Relaxed point defects in MgZn2S3 (Cmc21)

Each is one defect in a periodic cell, named by the atoms that it adds and removes. Nearby atoms may have rearranged, and its site needn't be the most stable one. Unless it was free, the lattice is the bulk crystal's, which may come from another functional.

Ga in place of one Zn atom (GaMg12S36Zn23, charge +1), loosely relaxed in r2SCAN:
72
Lattice="-11.6438 0 0 -5.8219 10.0842 0 0 0 -12.6345" pbc="T T T"
S -5.811 2.172 -11.908
S -11.649 5.53 -11.908
S -5.821 8.882 -11.913
S -9.633 2.281 -11.774
S -2.001 2.283 -11.833
S -7.823 5.634 -11.834
S -3.809 5.641 -11.831
S -13.655 9.004 -11.834
S -9.635 9.001 -11.838
Mg -5.785 2.232 -9.473
Ga -9.685 2.254 -9.486
Zn -1.986 2.292 -9.513
Mg -11.668 5.607 -9.474
Zn -7.745 5.617 -9.512
Zn -3.858 5.618 -9.494
Zn -13.624 8.941 -9.512
Mg -5.827 8.902 -9.48
Zn -9.684 8.977 -9.508
S -11.597 1.22 -8.777
S -5.817 4.558 -8.754
S -11.651 7.944 -8.755
S -7.874 1.109 -8.69
S -3.788 1.078 -8.669
S -13.65 4.449 -8.663
S -9.632 4.395 -8.688
S -15.461 7.806 -8.663
S -7.848 7.789 -8.669
Mg -11.646 1.139 -6.276
Zn -7.787 1.113 -6.286
Zn -3.851 1.104 -6.318
Zn -13.608 4.466 -6.315
Zn -9.68 4.461 -6.284
Mg -5.815 4.509 -6.302
Zn -15.498 7.83 -6.315
Zn -7.793 7.825 -6.318
Mg -11.643 7.875 -6.302
S -5.823 2.162 -5.617
S -11.639 5.526 -5.617
S -5.827 8.884 -5.615
S -9.637 2.277 -5.501
S -2.006 2.278 -5.508
S -7.834 5.634 -5.511
S -3.807 5.644 -5.509
S -13.654 9.012 -5.511
S -9.633 9.005 -5.509
Mg -5.823 2.218 -3.162
Zn -1.972 2.255 -3.16
Mg -11.646 5.583 -3.163
Zn -7.791 5.614 -3.161
Zn -3.859 5.617 -3.166
Mg -5.828 8.935 -3.163
Zn -13.615 8.978 -3.16
Zn -9.684 8.977 -3.165
Zn -9.69 2.25 -3.145
S -5.824 4.557 -2.458
S -11.649 7.921 -2.453
S -3.819 1.081 -2.352
S -11.648 1.192 -2.439
S -13.65 4.445 -2.357
S -15.464 7.806 -2.356
S -7.835 7.802 -2.353
S -7.835 1.087 -2.336
S -9.643 4.438 -2.337
Mg -11.666 1.12 -0.004
Zn -7.736 1.096 -0.006
Zn -3.853 1.105 -0.017
Zn -13.606 4.473 -0.025
Zn -9.691 4.516 -0.007
Mg -5.811 4.505 -0.02
Zn -15.504 7.826 -0.024
Zn -7.784 7.83 -0.019
Mg -11.643 7.866 -0.013

Ga in place of one Zn atom (GaMg12S36Zn23, charge -1), relaxed in r2SCAN:
72
Lattice="-11.6438 0 0 -5.8219 10.0842 0 0 0 -12.6345" pbc="T T T"
Zn -13.649 4.434 -12.624
Mg -5.878 4.474 -12.564
Zn -15.526 7.821 -12.612
Mg -11.671 7.852 -12.596
S -9.726 2.241 -12.015
S -5.826 2.106 -11.944
S -11.68 5.5 -11.936
S -5.846 8.867 -11.907
S -2.064 2.259 -11.812
S -3.849 5.625 -11.809
S -7.887 5.654 -11.816
S -13.676 8.999 -11.815
S -9.655 8.988 -11.818
Ga -8.441 2.938 -10.03
Mg -5.849 2.228 -9.463
Mg -11.663 5.523 -9.486
Zn -3.854 5.628 -9.456
Zn -13.588 8.942 -9.455
Zn -9.69 8.979 -9.462
Mg -5.787 9.076 -9.45
Zn -1.916 2.184 -9.435
Zn -7.777 5.708 -9.427
S -11.573 1.285 -8.819
S -11.629 7.858 -8.781
S -3.837 1.088 -8.669
S -13.674 4.426 -8.66
S -5.801 4.603 -8.716
S -15.469 7.811 -8.662
S -7.787 7.891 -8.661
S -9.651 4.583 -8.59
S -7.731 0.945 -8.546
Mg -11.614 1.168 -6.438
Zn -7.755 1.073 -6.267
Zn -3.857 1.109 -6.334
Zn -13.615 4.463 -6.327
Zn -9.677 4.468 -6.287
Mg -5.815 4.506 -6.292
Zn -15.497 7.828 -6.325
Mg -11.643 7.834 -6.344
Zn -7.761 7.857 -6.327
S -5.8 2.174 -5.561
S -11.662 5.515 -5.573
S -5.802 8.919 -5.61
S -9.622 2.271 -5.494
S -1.991 2.266 -5.532
S -3.815 5.641 -5.477
S -7.815 5.664 -5.499
S -13.636 8.953 -5.472
S -9.647 8.992 -5.522
Zn -9.707 2.236 -3.164
Zn -1.975 2.241 -3.203
Zn -7.791 5.623 -3.167
Mg -5.828 8.944 -3.173
Zn -9.702 8.955 -3.185
Mg -5.824 2.22 -3.129
Mg -11.683 5.575 -3.143
Zn -3.886 5.604 -3.136
Zn -13.615 8.929 -3.148
S -11.677 1.183 -2.454
S -7.834 1.052 -2.39
S -3.815 1.06 -2.376
S -9.653 4.453 -2.397
S -5.849 4.556 -2.395
S -7.837 7.811 -2.355
S -11.647 7.903 -2.408
S -13.679 4.419 -2.337
S -15.483 7.795 -2.326
Zn -7.819 1.093 -0.056
Zn -9.72 4.455 -0.068
Mg -11.743 1.103 -0.004
Zn -3.874 1.079 -0.035
Zn -7.802 7.826 -0.006

Ga in place of one Zn atom (GaMg12S36Zn23, charge +1), relaxed in HSE06:
72
Lattice="-11.6438 0 0 -5.8219 10.0842 0 0 0 -12.6345" pbc="T T T"
S -5.808 2.183 -11.911
S -11.644 5.544 -11.909
S -5.818 8.891 -11.909
S -9.643 2.271 -11.784
S -1.998 2.281 -11.832
S -7.811 5.639 -11.831
S -3.818 5.634 -11.828
S -13.647 8.995 -11.83
S -9.643 8.992 -11.831
Ga -9.682 2.248 -9.486
Mg -5.779 2.239 -9.483
Zn -1.993 2.29 -9.503
Mg -11.672 5.611 -9.481
Zn -7.742 5.618 -9.501
Zn -3.864 5.61 -9.489
Zn -13.625 8.938 -9.5
Mg -5.823 8.904 -9.484
Zn -9.689 8.973 -9.495
S -11.604 1.213 -8.768
S -7.851 1.116 -8.692
S -3.802 1.077 -8.666
S -9.647 4.399 -8.692
S -13.64 4.457 -8.665
S -5.82 4.548 -8.742
S -15.471 7.801 -8.665
S -7.835 7.798 -8.671
S -11.654 7.934 -8.745
Mg -11.65 1.14 -6.274
Zn -7.783 1.118 -6.287
Zn -3.85 1.098 -6.314
Zn -13.6 4.475 -6.316
Zn -9.68 4.459 -6.286
Mg -5.818 4.512 -6.301
Zn -15.501 7.826 -6.316
Zn -7.786 7.831 -6.318
Mg -11.646 7.877 -6.302
S -5.816 2.172 -5.622
S -11.631 5.539 -5.618
S -5.821 8.895 -5.614
S -9.649 2.269 -5.508
S -2.001 2.282 -5.516
S -7.829 5.636 -5.519
S -3.814 5.636 -5.511
S -13.651 9.01 -5.517
S -9.641 8.992 -5.51
Zn -9.696 2.248 -3.152
Mg -5.821 2.216 -3.171
Zn -1.969 2.257 -3.162
Mg -11.643 5.58 -3.168
Zn -7.79 5.611 -3.163
Zn -3.867 5.612 -3.164
Mg -5.826 8.936 -3.167
Zn -13.614 8.982 -3.161
Zn -9.692 8.974 -3.162
S -5.83 4.542 -2.454
S -11.656 7.907 -2.452
S -3.825 1.086 -2.356
S -11.65 1.183 -2.437
S -13.643 4.452 -2.357
S -15.469 7.809 -2.359
S -7.827 7.807 -2.359
S -7.829 1.098 -2.341
S -9.649 4.437 -2.339
Mg -11.673 1.118 -0.008
Zn -7.73 1.091 -0.007
Zn -3.854 1.1 -0.014
Zn -13.602 4.478 -0.017
Zn -9.685 4.519 -0.005
Mg -5.811 4.508 -0.021
Zn -15.506 7.823 -0.018
Zn -7.78 7.838 -0.018
Mg -11.642 7.869 -0.017

Ga in place of one Zn atom (GaMg12S36Zn23, atomic moments summing to 0.7 μB), relaxed in HSE06:
72
Lattice="-11.6438 0 0 -5.8219 10.0842 0 0 0 -12.6345" pbc="T T T"
Mg -5.824 4.509 -12.629
Mg -11.638 7.868 -12.629
S -9.658 2.271 -11.956
S -5.82 2.176 -11.922
S -11.642 5.536 -11.926
S -5.812 8.905 -11.922
S -1.998 2.277 -11.83
S -7.826 5.642 -11.831
S -3.821 5.638 -11.828
S -13.637 9.002 -11.829
S -9.636 8.998 -11.828
Mg -5.783 2.22 -9.484
Ga -9.637 2.269 -9.48
Zn -1.974 2.255 -9.482
Mg -11.666 5.594 -9.493
Zn -7.776 5.649 -9.485
Zn -3.873 5.615 -9.481
Zn -13.574 8.944 -9.483
Zn -9.674 8.97 -9.482
Mg -5.801 8.954 -9.483
S -5.834 4.548 -8.764
S -11.625 7.896 -8.759
S -3.811 1.077 -8.67
S -11.693 1.174 -8.726
S -13.652 4.453 -8.675
S -15.453 7.809 -8.675
S -7.793 7.834 -8.676
S -7.7 1.019 -8.628
S -9.659 4.567 -8.632
Mg -11.632 1.148 -6.293
Zn -7.732 1.1 -6.294
Zn -3.847 1.111 -6.325
Zn -13.596 4.477 -6.328
Zn -9.677 4.502 -6.295
Mg -5.815 4.509 -6.323
Zn -15.486 7.836 -6.327
Zn -7.76 7.847 -6.33
Mg -11.625 7.863 -6.324
S -5.792 2.19 -5.582
S -11.647 5.542 -5.583
S -5.799 8.9 -5.6
S -9.613 2.284 -5.529
S -1.993 2.285 -5.515
S -3.815 5.64 -5.517
S -7.802 5.654 -5.511
S -13.624 8.988 -5.506
S -9.628 9 -5.513
Zn -9.676 2.256 -3.173
Zn -1.969 2.26 -3.174
Mg -11.65 5.589 -3.151
Zn -7.773 5.629 -3.169
Zn -3.864 5.614 -3.169
Mg -5.809 8.938 -3.165
Zn -13.596 8.965 -3.165
Zn -9.678 8.975 -3.167
Mg -5.805 2.231 -3.149
S -11.648 1.188 -2.479
S -7.806 1.084 -2.376
S -13.647 4.45 -2.351
S -9.638 4.46 -2.38
S -5.822 4.558 -2.431
S -15.458 7.805 -2.35
S -7.812 7.819 -2.351
S -11.636 7.914 -2.431
S -3.815 1.083 -2.349
Mg -11.669 1.134 -0.048
Zn -7.766 1.102 -0.033
Zn -3.856 1.11 -0.005
Zn -13.605 4.471 -0.007
Zn -9.681 4.489 -0.039
Zn -15.495 7.833 -0.005
Zn -7.771 7.837 -0.006

Ga in place of one Zn atom (GaMg12S36Zn23, charge -1), relaxed in HSE06:
72
Lattice="-11.6438 0 0 -5.8219 10.0842 0 0 0 -12.6345" pbc="T T T"
Mg -5.878 4.475 -12.565
Zn -15.527 7.819 -12.622
Mg -11.669 7.853 -12.597
S -9.739 2.233 -12.019
S -5.826 2.125 -11.934
S -11.673 5.514 -11.925
S -5.844 8.868 -11.896
S -2.055 2.27 -11.814
S -7.873 5.648 -11.811
S -3.852 5.617 -11.82
S -13.67 8.99 -11.818
S -9.656 8.976 -11.83
Ga -8.447 2.937 -10.036
Mg -5.846 2.228 -9.463
Mg -11.669 5.526 -9.483
Zn -3.866 5.62 -9.463
Zn -13.59 8.94 -9.456
Zn -9.7 8.986 -9.471
Zn -1.907 2.178 -9.437
Zn -7.774 5.706 -9.426
Mg -5.789 9.082 -9.442
S -11.551 1.289 -8.822
S -11.633 7.849 -8.778
S -3.841 1.095 -8.667
S -13.672 4.426 -8.671
S -5.807 4.585 -8.71
S -15.479 7.808 -8.669
S -7.787 7.9 -8.671
S -7.73 0.952 -8.555
S -9.663 4.579 -8.598
Mg -11.624 1.164 -6.445
Zn -7.754 1.077 -6.271
Zn -3.862 1.108 -6.327
Zn -13.602 4.462 -6.331
Zn -9.68 4.468 -6.29
Mg -5.818 4.509 -6.29
Zn -15.504 7.828 -6.326
Mg -11.644 7.837 -6.345
Zn -7.756 7.856 -6.331
S -5.802 2.187 -5.555
S -11.657 5.53 -5.563
S -5.803 8.928 -5.601
S -9.638 2.262 -5.504
S -1.987 2.263 -5.525
S -3.816 5.631 -5.491
S -7.812 5.66 -5.497
S -13.632 8.95 -5.479
S -9.651 8.982 -5.517
Zn -9.709 2.234 -3.167
Zn -1.976 2.237 -3.187
Zn -7.784 5.622 -3.16
Zn -13.613 8.939 -3.152
Mg -5.824 8.943 -3.173
Zn -9.707 8.957 -3.175
Mg -5.821 2.219 -3.128
Mg -11.677 5.576 -3.139
Zn -3.897 5.597 -3.15
S -7.826 1.066 -2.384
S -3.824 1.063 -2.359
S -11.674 1.174 -2.447
S -13.675 4.431 -2.351
S -9.655 4.452 -2.393
S -5.849 4.54 -2.386
S -7.828 7.819 -2.361
S -11.653 7.896 -2.404
S -15.483 7.792 -2.339
Zn -9.715 4.46 -0.056
Mg -11.753 1.094 -0.004
Zn -7.812 1.095 -0.045
Zn -3.875 1.083 -0.013
Zn -13.637 4.446 -0.001
Zn -7.795 7.821 -0.009

One Mg vacancy (Mg11S36Zn24, net moment 2 μB), relaxed in r2SCAN:
71
Lattice="11.6438 0 0 -17.4656 -10.0842 0 0 0 -12.6345" pbc="T T T"
Mg 0 -5.584 -12.633
S 0 -1.24 -11.954
S -11.644 -7.936 -11.928
S -5.822 -4.552 -11.922
S -7.86 -7.786 -11.821
S -3.783 -7.786 -11.821
S -2.02 -4.448 -11.824
S 2.02 -4.448 -11.824
S 3.811 -1.087 -11.824
S 7.833 -1.087 -11.824
Mg -11.644 -7.873 -9.474
Zn -7.77 -7.838 -9.508
Zn -3.874 -7.838 -9.508
Mg -5.822 -4.508 -9.471
Zn -1.964 -4.466 -9.477
Zn 1.964 -4.466 -9.477
Mg 0 -1.115 -9.523
Zn 3.854 -1.111 -9.48
Zn 7.789 -1.111 -9.48
S 0 -5.529 -8.77
S 5.822 -2.164 -8.764
S -13.662 -9.003 -8.665
S -9.625 -9.003 -8.665
S -5.822 -8.877 -8.738
S -7.834 -5.647 -8.664
S -3.81 -5.647 -8.664
S -1.996 -2.274 -8.667
S 1.996 -2.274 -8.667
Zn -13.612 -8.976 -6.319
Zn -9.676 -8.976 -6.319
Mg -5.822 -8.944 -6.284
Zn -7.783 -5.617 -6.319
Zn -3.861 -5.617 -6.319
Mg 0 -5.578 -6.322
Zn -1.951 -2.245 -6.32
Zn 1.951 -2.245 -6.32
Mg 5.822 -2.216 -6.317
S -11.644 -7.92 -5.611
S -5.822 -4.558 -5.606
S 0 -1.197 -5.564
S -7.834 -7.801 -5.486
S -3.81 -7.801 -5.486
S -2.009 -4.441 -5.514
S 2.009 -4.441 -5.514
S 3.811 -1.081 -5.512
S 7.833 -1.081 -5.512
Mg -11.644 -7.868 -3.159
Mg -5.822 -4.509 -3.155
Zn -1.962 -4.472 -3.172
Zn 1.962 -4.472 -3.172
Zn 3.859 -1.107 -3.168
Zn 7.785 -1.107 -3.168
Zn -7.756 -7.844 -3.125
Zn -3.888 -7.844 -3.125
Mg 0 -1.124 -3.088
S 5.822 -2.164 -2.453
S -13.651 -9.005 -2.351
S -9.636 -9.005 -2.351
S -5.822 -8.873 -2.416
S -7.835 -5.638 -2.351
S -3.809 -5.638 -2.351
S 0 -5.527 -2.447
S -2.022 -2.29 -2.353
S 2.022 -2.29 -2.353
Zn -13.639 -8.986 -0.013
Zn -9.649 -8.986 -0.013
Zn -7.761 -5.638 -0.014
Zn -3.882 -5.638 -0.014
Zn -1.951 -2.239 -0.015
Zn 1.951 -2.239 -0.015
Mg 5.822 -2.213 -0.006
